Relaxed point defects in TaMoS2Se2Cs (Pmm2)

Each is one defect in a periodic cell, named by the atoms that it adds and removes. Nearby atoms may have rearranged, and its site needn't be the most stable one. Unless it was free, the lattice is the bulk crystal's, which may come from another functional.

One Se vacancy (Cs12Mo12S24Se23Ta12), relaxed in r2SCAN+rVV10:
83
Lattice="6.6946 -8.9813 0 -6.6946 -8.9813 0 0 -17.9627 -17.4445" pbc="T T T"
Ta -3.356 -26.95 -17.433
Ta -0.001 -26.956 -17.414
Ta 3.356 -26.957 -17.44
Ta 0.02 -17.957 -17.397
Cs -0.034 -31.451 -17.108
Cs 0.003 -22.471 -17.06
S -3.361 -28.513 -15.573
S 3.374 -25.442 -15.553
S 0.003 -28.487 -15.503
S 3.367 -28.482 -15.549
S -3.384 -25.466 -15.496
S -0.019 -25.444 -15.498
S 0.023 -19.518 -15.511
S 0.07 -16.455 -15.428
Mo -1.707 -26.979 -14.621
Mo 1.683 -26.951 -14.629
Mo 1.689 -18.052 -14.559
Mo -1.63 -17.98 -14.618
Cs -3.597 -22.531 -13.992
Cs 3.437 -22.5 -14.019
Se 1.667 -28.58 -12.658
Se -1.777 -25.297 -12.688
Se 1.673 -25.271 -12.685
Se 1.672 -19.765 -12.689
Se -1.667 -19.657 -12.675
Se -1.548 -16.32 -12.672
Se -1.678 -28.627 -12.65
Ta 0.084 -18.048 -11.667
Ta 3.252 -18.021 -11.703
Ta -0.022 -26.918 -11.618
Ta -3.32 -17.944 -11.649
Cs -0.061 -22.489 -11.33
Cs 0.095 -13.474 -11.246
S 3.285 -16.446 -9.854
S -3.352 -19.466 -9.77
S 3.369 -19.492 -9.793
S 0.041 -16.474 -9.793
S -3.33 -16.419 -9.77
S -0.009 -25.391 -9.713
S -0.018 -19.519 -9.731
S -0.006 -10.477 -9.714
Mo 1.677 -17.987 -8.873
Mo 5.003 -17.939 -8.852
Mo -1.668 -17.958 -8.849
Mo -5.017 -17.937 -8.838
Cs -3.383 -13.458 -8.226
Cs 3.388 -13.476 -8.238
Se -1.666 -19.608 -6.876
Se 1.669 -19.615 -6.873
Se -5.025 -16.284 -6.867
Se -1.657 -16.287 -6.888
Se 1.668 -16.304 -6.907
Se 5.018 -16.284 -6.878
Se -1.669 -10.621 -6.885
Se 1.671 -10.621 -6.878
Ta -3.341 -17.945 -5.833
Ta 0.003 -17.948 -5.806
Ta 3.346 -17.949 -5.834
Ta -0.002 -8.964 -5.804
Cs -0.008 -22.442 -5.461
Cs 0.013 -13.461 -5.479
S 0.005 -19.475 -3.893
S -3.343 -16.431 -3.939
S 0.003 -16.424 -3.89
S 3.348 -16.427 -3.945
S -3.346 -10.492 -3.947
S -0.001 -10.495 -3.896
S 3.353 -10.493 -3.948
S 0.002 -7.445 -3.883
Mo -1.671 -17.953 -3.008
Mo 1.68 -17.95 -3.01
Mo -1.678 -8.971 -3.009
Mo 1.68 -8.977 -3.009
Cs -3.364 -13.469 -2.402
Cs 3.371 -13.465 -2.393
Se -1.662 -16.304 -1.027
Se 1.676 -16.294 -1.032
Se -5.028 -10.634 -1.049
Se -1.674 -10.64 -1.049
Se 1.672 -10.648 -1.047
Se 5.045 -10.635 -1.041
Se -1.672 -7.325 -1.025
Se 1.673 -7.331 -1.031
